Relaxed structures from a DFT study of a free-standing 1.09 nm diameter [111] nanowire of PtAl (P213); 54 atoms per repeat

They can include metastable forms, forms that only their symmetry keeps from distorting, and reference structures, such as a clean host or a free molecule. Many lattices were held, and may come from another functional.

A wire (27 Al and 27 Pt atoms), relaxed in PBEsol:
54
Lattice="8.4479 0 0 0 21.9 0 0 -10.95 18.966" pbc="T F F"
Al 6.1 4.399 4.474
Al 6.177 7.288 4.734
Al 3.66 3.559 5.141
Pt 4.118 5.933 5.137
Al 1.493 5.66 5.32
Pt 8.03 4.125 5.954
Pt 2.363 7.926 6.128
Pt 8.033 7.107 6.318
Pt 5.57 2.741 6.451
Al 6.048 5.412 6.946
Pt 5.188 7.912 6.926
Pt 2.196 3.768 7.045
Al 0.548 9.313 7.143
Al 3.551 1.504 7.162
Al 3.23 6.155 7.588
Al 6.303 9.994 7.636
Al 0.273 2.25 7.662
Al 0.362 5.268 8.036
Al 3.278 9.232 8.013
Al 6.107 1.132 8.308
Al 4.307 3.569 8.721
Pt 6.886 3.709 8.739
Al 7.089 7.563 8.685
Pt 1.258 7.459 8.805
Pt 2.346 1.923 9.248
Pt 5.137 5.991 9.248
Pt 7.991 9.764 9.406
Pt 2.336 4.918 9.741
Pt 5.13 9.03 9.691
Pt 8.03 1.176 9.838
Pt 2.393 9.607 10.297
Al 0.432 3.423 10.427
Pt 7.967 5.827 10.389
Al 3.208 7.324 10.375
Pt 5.148 1.76 10.502
Al 6.098 4.212 11.077
Al 3.089 0.53 11.165
Al 0.454 8.321 11.252
Al 3.269 3.19 11.437
Al 6.062 7.122 11.387
Pt 4.11 5.569 11.86
Pt 6.703 9.343 11.936
Pt 1.206 1.823 12.098
Al 7.065 1.751 12.149
Al 4.22 9.478 12.07
Al 1.394 5.631 12.201
Pt 2.398 7.872 12.77
Pt 8.022 3.987 12.865
Pt 5.204 3.243 13.128
Pt 7.901 6.972 13.089
Pt 2.368 3.868 13.574
Pt 5.179 7.621 13.633
Al 6.175 5.356 13.909
Al 3.343 6.042 14.249

A wire (27 Al and 27 Pt atoms), relaxed in r2SCAN:
54
Lattice="8.4479 0 0 0 21.9 0 0 -10.95 18.966" pbc="T F F"
Al 6.098 4.39 4.474
Al 6.173 7.267 4.724
Pt 4.118 5.916 5.128
Al 3.695 3.55 5.185
Al 1.5 5.667 5.331
Pt 8.034 4.137 5.938
Pt 2.376 7.943 6.124
Pt 8.03 7.121 6.299
Pt 5.61 2.675 6.413
Al 6.054 5.418 6.936
Pt 5.2 7.939 6.898
Pt 2.195 3.778 7.041
Al 3.554 1.536 7.137
Al 0.546 9.316 7.132
Al 3.236 6.155 7.584
Al 6.294 10.002 7.644
Al 0.265 2.263 7.664
Al 0.351 5.272 8.034
Al 3.283 9.233 8.021
Al 6.1 1.141 8.322
Al 4.299 3.567 8.73
Pt 6.876 3.706 8.735
Al 7.092 7.58 8.675
Pt 1.267 7.461 8.792
Pt 2.351 1.89 9.222
Pt 5.137 6 9.232
Pt 7.996 9.788 9.386
Pt 5.125 9.032 9.698
Pt 8.026 1.161 9.834
Pt 2.324 4.907 9.758
Pt 2.398 9.611 10.311
Al 0.426 3.409 10.438
Pt 7.96 5.833 10.384
Al 3.197 7.323 10.378
Pt 5.138 1.75 10.515
Al 6.091 4.209 11.079
Al 3.083 0.525 11.151
Al 0.437 8.319 11.233
Al 6.072 7.137 11.399
Al 3.26 3.183 11.454
Pt 4.118 5.576 11.855
Pt 6.701 9.362 11.959
Pt 1.215 1.799 12.104
Al 7.06 1.751 12.143
Al 4.217 9.465 12.08
Al 1.391 5.616 12.212
Pt 2.371 7.876 12.778
Pt 8.013 3.974 12.869
Pt 5.208 3.249 13.148
Pt 7.915 6.977 13.103
Pt 2.367 3.868 13.6
Pt 5.178 7.622 13.654
Al 6.184 5.363 13.908
Al 3.346 6.042 14.238
